Relaxed crystal structures

YPd2Sb (Fm-3m), relaxed in PBEsol:
{"group": "Fm-3m", "cell": {"a": 6.712}, "sites": [["Y", "4a", 0, 0, 0], ["Pd", "8c", 0.25, 0.25, 0.25], ["Sb", "4b", 0.5, 0.5, 0.5]]}

Ba2PdSb (Fm-3m), relaxed in r2SCAN:
{"group": "Fm-3m", "cell": {"a": 8.152}, "sites": [["Pd", "4a", 0, 0, 0], ["Ba", "8c", 0.25, 0.25, 0.25], ["Sb", "4b", 0.5, 0.5, 0.5]]}

BaSrPd2 (Fm-3m), relaxed in r2SCAN:
{"group": "Fm-3m", "cell": {"a": 7.588}, "sites": [["Ba", "4a", 0, 0, 0], ["Pd", "8c", 0.25, 0.25, 0.25], ["Sr", "4b", 0.5, 0.5, 0.5]]}

NaLaPd2 (Fm-3m), relaxed in r2SCAN:
{"group": "Fm-3m", "cell": {"a": 7.058}, "sites": [["Na", "4a", 0, 0, 0], ["Pd", "8c", 0.25, 0.25, 0.25], ["La", "4b", 0.5, 0.5, 0.5]]}

LaMgPd2 (Fm-3m), relaxed in r2SCAN:
{"group": "Fm-3m", "cell": {"a": 6.971}, "sites": [["Mg", "4a", 0, 0, 0], ["Pd", "8c", 0.25, 0.25, 0.25], ["La", "4b", 0.5, 0.5, 0.5]]}

La2PdZn (Fm-3m), relaxed in r2SCAN:
{"group": "Fm-3m", "cell": {"a": 7.43}, "sites": [["Pd", "4a", 0, 0, 0], ["La", "8c", 0.25, 0.25, 0.25], ["Zn", "4b", 0.5, 0.5, 0.5]]}

Ca2PdTl (Fm-3m), relaxed in r2SCAN:
{"group": "Fm-3m", "cell": {"a": 7.359}, "sites": [["Pd", "4a", 0, 0, 0], ["Ca", "8c", 0.25, 0.25, 0.25], ["Tl", "4b", 0.5, 0.5, 0.5]]}

Ba2PdAu (P21/m), relaxed in r2SCAN:
{"group": "P2_1/m", "cell": {"a": 8.431, "b": 4.768, "c": 6.408, "beta": 89.5}, "sites": [["Ba", "2e", 0.1727, 0.25, 0.1418], ["Ba", "2e", 0.6944, 0.25, 0.3673], ["Pd", "2e", 0.037, 0.25, 0.6305], ["Au", "2e", 0.5386, 0.25, 0.8683]]}

Ba2PdAu (Pmmn), relaxed in r2SCAN:
{"group": "Pmmn", "origin": 2, "cell": {"a": 4.474, "b": 4.805, "c": 12.006}, "sites": [["Ba", "2a", 0.25, 0.25, 0.1086], ["Ba", "2b", 0.25, 0.75, 0.3821], ["Pd", "2a", 0.25, 0.25, 0.8223], ["Au", "2b", 0.25, 0.75, 0.6783]]}
